Relaxed structures: Fm-3m Pd(111) on R-3c InBO3(10-11)

8 cells of Pd(111) on 2 of InBO3(10-11), with [1-21] along [1-210]; the film is strained by +1.4% and −3.2% in the plane and +1.1% along its normal. The learned potential PET-MAD placed the film on the substrate, for up to three pairs of terminations. DFT then relaxed up to 6 Å on each side of the interface, with the rest of the substrate held and the rest of the film rigid, and the same atoms of each slab alone.

The interface (B18In18O54Pd48), relaxed in r2SCAN+rVV10:
138
Lattice="4.8395 0 0 0 10.667 0 0 0 44.8" pbc="T T F"
O 3.029 3.957 6.642
O 0.919 1.245 7.117
In 4.796 3.053 7.108
O 3.632 0.132 7.393
B 2.445 4.604 7.689
O 1.051 4.757 7.656
B 0.056 0.301 7.768
O 1.674 7.464 8.644
In 2.385 0.912 8.829
O 3.134 5.032 8.82
O 3.963 2.39 8.909
In 0.022 6.297 8.901
O 0.652 10.384 8.886
B 2.347 7.858 9.739
O 3.741 7.917 9.72
O 1.318 2.636 9.798
B 4.793 2.643 9.957
O 3.13 0.142 10.702
O 0.696 5.425 10.72
In 2.427 4.175 10.838
In 4.831 9.472 10.772
O 1.717 8.205 10.941
O 4.181 2.99 11.123
O 1.047 0.439 11.818
O 3.47 5.796 11.818
B 2.423 0.433 11.853
B 0.005 5.762 11.864
O 1.731 3.335 12.725
O 4.151 8.669 12.725
In 0 2.04 12.866
In 2.42 7.373 12.866
O 3.109 0.745 13.006
O 0.689 6.078 13.006
B 2.42 3.648 13.877
O 3.798 3.648 13.877
B 0 8.981 13.877
O 1.378 8.981 13.877
O 0.689 1.217 14.748
O 3.109 6.551 14.748
In 0 5.256 14.888
In 2.42 10.589 14.888
O 1.731 3.96 15.028
O 4.151 9.294 15.028
B 0 1.53 15.899
O 3.462 1.53 15.899
O 1.042 6.864 15.899
B 2.42 6.864 15.899
O 4.151 4.433 16.77
O 1.731 9.767 16.77
In 2.42 3.138 16.91
In 0 8.471 16.91
O 0.689 1.843 17.051
O 3.109 7.176 17.051
B 0 4.746 17.922
O 1.378 4.746 17.922
B 2.42 10.079 17.922
O 3.798 10.079 17.922
O 3.109 2.315 18.792
O 0.689 7.649 18.792
In 0 1.02 18.933
In 2.42 6.354 18.933
O 4.151 5.058 19.073
O 1.731 10.392 19.073
O 1.033 2.618 19.903
B 2.405 2.632 19.924
B 0.007 7.951 19.955
O 3.473 7.958 19.965
O 1.731 5.513 20.771
O 4.154 0.187 20.86
In 4.819 4.228 20.908
In 2.424 9.586 20.997
O 3.086 2.966 21.065
O 0.718 8.233 21.112
B 2.393 5.751 21.943
O 3.762 5.791 22.024
O 1.342 0.422 22.094
B 4.79 0.508 22.066
O 0.716 3.254 22.61
O 3.103 8.65 22.835
In 2.453 2.062 22.919
In 0.048 7.439 22.99
O 1.613 5.921 23.082
O 4.119 0.891 23.173
B 0.141 3.335 23.855
O 3.641 3.585 23.981
B 2.582 8.197 24.026
O 1.308 8.429 24.441
O 3.465 7.301 24.666
O 1.084 3.176 24.836
In 2.444 5.112 24.857
Pd 1.104 8.585 26.683
Pd 3.553 7.265 26.823
Pd 3.522 9.934 26.836
Pd 1.112 0.566 26.868
Pd 3.528 1.894 26.914
Pd 1.094 3.215 26.933
Pd 1.114 5.917 26.961
Pd 3.587 4.57 27.089
Pd 0.19 7.256 29.11
Pd 2.595 8.574 29.067
Pd 0.206 9.892 29.092
Pd 2.641 0.558 29.156
Pd 0.227 1.887 29.179
Pd 2.645 3.219 29.216
Pd 2.659 5.921 29.212
Pd 0.276 4.57 29.253
Pd 4.182 0.557 31.409
Pd 1.772 1.889 31.426
Pd 4.208 3.228 31.441
Pd 4.205 5.92 31.434
Pd 1.752 7.252 31.393
Pd 4.154 8.578 31.378
Pd 1.744 9.897 31.38
Pd 1.802 4.571 31.46
Pd 0.912 0.571 33.674
Pd 3.332 1.904 33.674
Pd 0.912 3.238 33.674
Pd 3.332 4.571 33.674
Pd 0.912 5.904 33.674
Pd 3.332 7.238 33.674
Pd 0.912 8.571 33.674
Pd 3.332 9.905 33.674
Pd 2.465 0.572 35.916
Pd 0.046 1.905 35.916
Pd 2.465 3.238 35.916
Pd 0.046 4.572 35.916
Pd 2.465 5.905 35.916
Pd 0.046 7.238 35.916
Pd 2.465 8.572 35.916
Pd 0.046 9.905 35.916
Pd 4.018 0.571 38.192
Pd 1.599 1.905 38.192
Pd 4.018 3.238 38.192
Pd 1.599 4.571 38.192
Pd 4.018 5.905 38.192
Pd 1.599 7.238 38.192
Pd 4.018 8.571 38.192
Pd 1.599 9.905 38.192

The strained slab of Fm-3m Pd(111) alone (Pd48), relaxed in r2SCAN+rVV10:
48
Lattice="4.8395 0 0 0 10.667 0 0 0 25.6" pbc="T T F"
Pd 1.105 0.598 7.156
Pd 3.526 1.932 7.157
Pd 1.109 3.265 7.157
Pd 3.529 4.599 7.156
Pd 1.109 5.932 7.158
Pd 3.526 7.265 7.157
Pd 1.104 8.599 7.156
Pd 3.525 9.932 7.156
Pd 2.644 0.593 9.433
Pd 0.227 1.926 9.433
Pd 2.649 3.26 9.434
Pd 0.229 4.592 9.434
Pd 2.648 5.926 9.434
Pd 0.226 7.259 9.433
Pd 2.644 8.593 9.433
Pd 0.224 9.926 9.433
Pd 4.196 0.588 11.679
Pd 1.777 1.921 11.679
Pd 4.198 3.255 11.68
Pd 1.779 4.588 11.68
Pd 4.197 5.922 11.68
Pd 1.777 7.255 11.679
Pd 4.195 8.588 11.679
Pd 1.776 9.922 11.68
Pd 0.916 0.586 13.926
Pd 3.336 1.92 13.926
Pd 0.916 3.253 13.926
Pd 3.336 4.586 13.926
Pd 0.916 5.92 13.926
Pd 3.336 7.253 13.926
Pd 0.916 8.586 13.926
Pd 3.336 9.92 13.926
Pd 2.47 0.587 16.168
Pd 0.05 1.92 16.168
Pd 2.47 3.254 16.168
Pd 0.05 4.587 16.168
Pd 2.47 5.92 16.168
Pd 0.05 7.254 16.168
Pd 2.47 8.587 16.168
Pd 0.05 9.92 16.168
Pd 4.022 0.587 18.444
Pd 1.603 1.92 18.444
Pd 4.022 3.253 18.444
Pd 1.603 4.587 18.444
Pd 4.022 5.92 18.444
Pd 1.603 7.253 18.444
Pd 4.022 8.587 18.444
Pd 1.603 9.92 18.444
